Relaxed structures: Pnma YAlO3(001) on R-3 MgTiO3(10-14)

1 cell of YAlO3(001) on 1 of MgTiO3(10-14), with [100] along [1-210]; the film is strained by +0.9% and −5.0% in the plane and +1.4% along its normal. The learned potential PET-MAD placed the film on the substrate, for up to three pairs of terminations. DFT then relaxed up to 6 Å on each side of the interface, with the rest of the substrate held and the rest of the film rigid, and the same atoms of each slab alone.

The interface (14 Al, 14 Mg, 84 O, 14 Ti and 14 Y atoms), relaxed in r2SCAN+rVV10:
140
Lattice="5.0446 0 0 0 7.4233 0 0 0 50.4" pbc="T T F"
O 1.511 0.132 6.646
O 4.233 1.174 7.296
O 0.624 4.9 7.321
Ti 0.158 6.671 7.622
Mg 0.089 2.909 7.765
Ti 2.603 0.723 7.944
Mg 2.415 4.56 8.208
O 1.931 2.525 8.319
O 3.389 6.304 8.26
O 1.003 7.198 9.144
O 4.057 3.638 9.288
O 3.237 0.958 10.021
O 1.683 4.57 10.091
Ti 2.542 2.631 10.33
Mg 2.542 6.423 10.337
Mg 0.012 0.454 10.781
Ti 0.001 4.191 10.784
O 0.852 2.289 11.047
O 4.348 5.884 11.108
O 3.515 3.225 11.82
O 1.538 7.025 12.001
O 4.203 0.549 12.749
O 0.697 4.377 12.736
Mg 0 2.377 13.052
Ti 0 6.082 13.06
Ti 2.522 0.181 13.482
Mg 2.522 3.886 13.49
O 1.826 1.886 13.806
O 3.364 5.715 13.793
O 0.984 6.661 14.541
O 4.061 3.03 14.709
O 3.219 0.382 15.444
O 1.681 3.977 15.457
Ti 2.522 2.087 15.769
Mg 2.522 5.805 15.76
Ti 0 3.61 16.19
Mg 0 7.314 16.198
O 0.842 1.719 16.501
O 4.348 5.314 16.514
O 3.506 2.666 17.249
O 1.538 6.458 17.418
O 0.697 3.81 18.153
O 4.203 7.405 18.166
Mg 0 1.81 18.468
Ti 0 5.515 18.477
Mg 2.522 3.319 18.906
Ti 2.522 7.038 18.898
O 1.826 1.319 19.222
O 3.364 5.147 19.209
O 0.98 6.092 19.952
O 4.061 2.461 20.137
O 1.677 3.404 20.877
O 3.212 7.239 20.855
Ti 2.528 1.516 21.194
Mg 2.522 5.231 21.181
Ti 0.01 3.023 21.607
Mg 0.006 6.761 21.612
O 0.852 1.162 21.92
O 4.348 4.734 21.942
O 3.505 2.081 22.679
O 1.531 5.858 22.844
O 4.19 6.851 23.518
O 0.678 3.252 23.56
Ti 5.016 4.928 23.861
Mg 5.028 1.252 23.97
Mg 2.509 2.711 24.344
Ti 2.547 6.515 24.269
O 1.818 0.723 24.629
O 3.363 4.535 24.588
O 0.873 5.68 25.441
O 4.17 1.835 25.726
O 1.585 2.905 26.121
O 3.413 6.554 26.086
Y 2.457 0.963 26.898
Y 2.374 4.705 26.911
Al 5.038 2.685 26.989
Al 4.866 6.115 26.973
O 4.694 4.38 27.389
O 1.215 6.64 27.956
O 0.98 1.995 28.321
O 3.609 2.221 28.411
O 3.774 6.469 28.564
O 2.223 4.382 29.161
Y 4.85 0.651 29.634
Al 2.193 2.501 29.616
Al 2.233 6.256 29.613
Y 4.552 4.361 29.697
O 2.212 0.642 30.09
O 0.759 5.933 30.72
O 0.794 2.855 30.801
O 3.311 2.846 31.108
O 3.286 5.886 31.152
O 4.673 0.661 31.838
Y 2.033 4.373 32.225
Y 2.408 0.661 32.309
Al 4.743 2.517 32.267
Al 4.743 6.228 32.267
O 4.813 4.373 32.696
O 1.159 2.196 33.375
O 1.158 6.549 33.376
O 3.681 2.196 33.779
O 3.681 6.549 33.778
O 2.291 4.372 34.458
Y 4.931 0.661 34.845
Al 2.221 2.516 34.887
Y 4.556 4.373 34.929
Al 2.221 6.229 34.887
O 2.15 0.661 35.316
O 0.761 2.838 35.994
O 0.761 5.907 35.995
O 3.282 2.837 36.4
O 3.284 5.908 36.398
O 4.673 0.661 37.078
Y 2.408 0.661 37.549
Al 4.743 2.517 37.507
Y 2.033 4.373 37.464
Al 4.743 6.228 37.506
O 4.813 4.373 37.935
O 1.184 6.553 38.589
O 1.097 2.197 38.687
O 3.627 2.145 38.931
O 3.713 6.528 39.052
O 2.256 4.388 39.687
Y 4.897 0.671 40.149
Al 2.237 2.518 40.121
Al 2.243 6.222 40.131
Y 4.647 4.359 40.158
O 2.194 0.652 40.56
O 0.74 5.992 41.148
O 3.455 2.927 41.358
O 0.903 2.751 41.464
O 3.31 5.939 41.794
O 4.727 0.668 42.606
Al 4.48 2.554 42.743
Al 4.923 6.098 42.732
Y 2.239 0.552 42.805
Y 2.135 4.264 42.91
O 4.822 4.289 43.217
O 2.942 2.376 43.781
O 1.357 6.271 43.755

The strained slab of Pnma YAlO3(001) alone (14 Al, 42 O and 14 Y atoms), relaxed in r2SCAN+rVV10:
70
Lattice="5.0446 0 0 0 7.4233 0 0 0 32" pbc="T T F"
O 1.483 2.646 7.113
O 3.074 6.184 7.136
O 4.669 0.733 7.671
Y 2.291 0.753 7.968
Al 4.999 2.473 8.139
Y 2.204 4.466 8.078
Al 4.554 6.351 8.153
O 4.751 4.366 8.273
O 1.12 6.51 9.095
O 3.507 2.286 9.38
O 0.952 2.123 9.546
O 3.692 6.46 9.732
O 2.236 4.382 10.32
Y 4.811 0.673 10.734
Y 4.597 4.355 10.725
Al 2.197 2.517 10.759
Al 2.192 6.234 10.752
O 2.195 0.648 11.182
O 0.72 5.935 11.825
O 0.82 2.889 11.961
O 3.354 2.833 12.175
O 3.255 5.906 12.29
O 4.669 0.661 12.952
Y 2.029 4.373 13.338
Y 2.404 0.661 13.423
Al 4.739 2.517 13.381
Al 4.739 6.228 13.38
O 4.809 4.372 13.809
O 1.154 2.196 14.489
O 1.154 6.549 14.489
O 3.677 2.196 14.892
O 3.677 6.549 14.891
O 2.287 4.372 15.571
Y 4.926 0.661 15.958
Al 2.217 2.516 16
Y 4.552 4.373 16.042
Al 2.217 6.229 16
O 2.146 0.661 16.429
O 0.757 2.838 17.108
O 0.757 5.907 17.109
O 3.278 2.837 17.513
O 3.279 5.908 17.511
O 4.669 0.661 18.191
Al 4.739 2.517 18.62
Y 2.029 4.373 18.577
Al 4.739 6.228 18.619
Y 2.404 0.661 18.662
O 4.809 4.372 19.049
O 1.179 6.553 19.702
O 1.093 2.197 19.8
O 3.623 2.145 20.044
O 3.709 6.528 20.166
O 2.252 4.388 20.801
Al 2.232 2.517 21.234
Al 2.239 6.221 21.245
Y 4.892 0.671 21.262
Y 4.643 4.359 21.271
O 2.19 0.651 21.674
O 0.736 5.992 22.261
O 3.45 2.927 22.471
O 0.899 2.751 22.577
O 3.306 5.939 22.907
O 4.723 0.667 23.72
Al 4.919 6.098 23.845
Y 2.235 0.552 23.919
Al 4.476 2.553 23.856
Y 2.131 4.264 24.023
O 4.818 4.289 24.33
O 2.938 2.376 24.894
O 1.353 6.271 24.868

The interface (14 Al, 14 Mg, 84 O, 14 Ti and 14 Y atoms), relaxed in r2SCAN+rVV10:
140
Lattice="5.0446 0 0 0 7.4233 0 0 0 50.4" pbc="T T F"
O 1.511 0.132 6.693
O 4.233 1.174 7.343
O 0.624 4.9 7.368
Ti 0.158 6.671 7.67
Mg 0.089 2.909 7.812
Ti 2.603 0.723 7.991
Mg 2.415 4.56 8.255
O 3.389 6.304 8.307
O 1.931 2.525 8.366
O 1.003 7.198 9.191
O 4.057 3.638 9.335
O 3.237 0.958 10.068
O 1.683 4.57 10.138
Ti 2.542 2.631 10.377
Mg 2.542 6.423 10.384
Mg 0.012 0.454 10.829
Ti 0.001 4.191 10.831
O 0.852 2.289 11.095
O 4.348 5.884 11.155
O 3.515 3.225 11.867
O 1.538 7.025 12.049
O 4.203 0.549 12.796
O 0.697 4.377 12.784
Mg 0 2.377 13.099
Ti 0 6.082 13.108
Ti 2.522 0.181 13.529
Mg 2.522 3.886 13.537
O 3.364 5.715 13.84
O 1.826 1.886 13.853
O 0.984 6.661 14.588
O 4.061 3.03 14.757
O 3.219 0.382 15.492
O 1.681 3.977 15.505
Ti 2.522 2.087 15.816
Mg 2.522 5.805 15.807
Ti 0 3.61 16.237
Mg 0 7.314 16.246
O 0.842 1.719 16.548
O 4.348 5.314 16.561
O 3.506 2.666 17.296
O 1.538 6.458 17.465
O 0.697 3.81 18.2
O 4.203 7.405 18.213
Mg 0 1.81 18.515
Ti 0 5.515 18.524
Ti 2.522 7.038 18.945
Mg 2.522 3.319 18.954
O 1.826 1.319 19.269
O 3.364 5.147 19.256
O 0.98 6.1 19.991
O 4.075 2.458 20.181
O 3.208 7.235 20.894
O 1.685 3.389 20.97
Ti 2.508 1.509 21.234
Mg 2.506 5.231 21.234
Ti 5.02 3 21.665
Mg 5.04 6.77 21.652
O 4.367 4.713 21.933
O 0.865 1.165 21.998
O 3.534 2.064 22.703
O 1.456 5.881 22.855
O 4.158 6.892 23.557
O 0.578 3.216 23.834
Ti 4.959 4.975 23.905
Mg 0.016 1.168 24.13
Mg 2.488 2.785 24.228
Ti 2.507 6.518 24.288
O 3.244 4.623 24.354
O 1.92 0.816 24.633
O 0.722 5.739 25.455
O 2.963 2.81 26.149
O 3.102 6.396 26.129
O 4.825 0.972 26.366
Y 2.172 0.869 26.939
Y 2.08 4.626 27.015
Al 4.68 6.398 26.973
Al 4.498 2.628 27.177
O 4.671 4.465 27.387
O 1.051 6.671 28.109
O 0.982 2.373 28.193
O 3.538 2.274 28.636
O 3.623 6.669 28.569
O 2.197 4.52 29.244
Y 4.807 0.765 29.674
Al 2.09 2.649 29.687
Y 4.477 4.518 29.697
Al 2.132 6.386 29.66
O 2.018 0.791 30.118
O 0.656 2.992 30.808
O 0.66 6.049 30.779
O 3.171 2.976 31.199
O 3.185 6.061 31.187
O 4.566 0.806 31.878
Y 2.301 0.806 32.349
Al 4.636 2.662 32.307
Y 1.926 4.518 32.265
Al 4.636 6.374 32.307
O 4.706 4.518 32.736
O 1.051 2.341 33.415
O 1.051 6.694 33.416
O 3.574 2.341 33.819
O 3.574 6.695 33.818
O 2.184 4.518 34.498
Y 4.823 0.806 34.885
Al 2.114 2.662 34.927
Al 2.114 6.374 34.927
Y 4.449 4.518 34.969
O 2.043 0.806 35.356
O 0.654 2.983 36.034
O 0.654 6.052 36.035
O 3.175 2.982 36.44
O 3.176 6.053 36.438
O 4.566 0.806 37.118
Al 4.636 2.662 37.547
Y 1.926 4.518 37.504
Al 4.636 6.374 37.546
Y 2.301 0.806 37.589
O 4.706 4.518 37.975
O 1.061 2.349 38.637
O 1.06 6.686 38.639
O 3.574 2.324 39.058
O 3.573 6.711 39.057
O 2.217 4.518 39.736
Y 4.782 0.806 40.178
Al 2.122 2.666 40.171
Y 4.451 4.518 40.191
Al 2.123 6.37 40.172
O 2.004 0.806 40.609
O 0.631 2.953 41.19
O 0.634 6.079 41.193
O 3.209 2.922 41.708
O 3.212 6.113 41.705
O 4.486 0.808 42.666
Al 4.78 2.748 42.736
Al 4.781 6.29 42.736
Y 2.155 0.811 42.843
Y 2.099 4.522 42.988
O 4.453 4.519 43.288
O 1.253 2.58 43.732
O 1.254 6.461 43.732

The strained slab of Pnma YAlO3(001) alone (14 Al, 42 O and 14 Y atoms), relaxed in r2SCAN+rVV10:
70
Lattice="5.0446 0 0 0 7.4233 0 0 0 30.72" pbc="T T F"
O 2.977 2.738 6.555
O 2.977 6.295 6.555
O 4.825 0.805 6.991
Y 2.114 0.805 7.266
Y 2.087 4.516 7.442
Al 4.491 2.575 7.549
Al 4.491 6.458 7.549
O 4.778 4.517 7.617
O 1.018 2.403 8.569
O 1.018 6.63 8.569
O 3.597 2.375 9.091
O 3.597 6.659 9.09
O 2.215 4.517 9.674
Y 4.819 0.805 10.103
Al 2.106 2.656 10.11
Y 4.492 4.517 10.105
Al 2.106 6.377 10.11
O 2.019 0.805 10.537
O 0.653 2.992 11.221
O 0.653 6.042 11.221
O 3.17 2.974 11.639
O 3.17 6.06 11.638
O 4.566 0.805 12.312
Al 4.636 2.661 12.741
Y 1.926 4.518 12.698
Al 4.636 6.373 12.74
Y 2.301 0.806 12.783
O 4.706 4.517 13.169
O 1.051 2.34 13.849
O 1.051 6.694 13.849
O 3.574 2.34 14.252
O 3.574 6.694 14.251
O 2.184 4.517 14.931
Y 4.824 0.806 15.318
Al 2.114 2.661 15.36
Y 4.449 4.518 15.402
Al 2.114 6.373 15.36
O 2.043 0.806 15.789
O 0.654 2.982 16.468
O 0.654 6.052 16.469
O 3.175 2.982 16.873
O 3.176 6.052 16.871
O 4.566 0.805 17.551
Y 1.926 4.518 17.938
Y 2.301 0.806 18.022
Al 4.636 2.661 17.98
Al 4.636 6.373 17.98
O 4.706 4.517 18.409
O 1.061 2.348 19.071
O 1.06 6.686 19.073
O 3.574 2.323 19.492
O 3.574 6.71 19.49
O 2.217 4.517 20.169
Y 4.782 0.806 20.611
Al 2.122 2.665 20.605
Y 4.451 4.518 20.624
Al 2.123 6.369 20.605
O 2.004 0.805 21.042
O 0.631 2.952 21.624
O 0.634 6.078 21.626
O 3.209 2.922 22.142
O 3.212 6.112 22.139
O 4.486 0.807 23.1
Al 4.78 2.747 23.169
Al 4.781 6.29 23.17
Y 2.155 0.811 23.276
Y 2.099 4.521 23.422
O 4.454 4.519 23.721
O 1.253 2.58 24.165
O 1.254 6.46 24.166
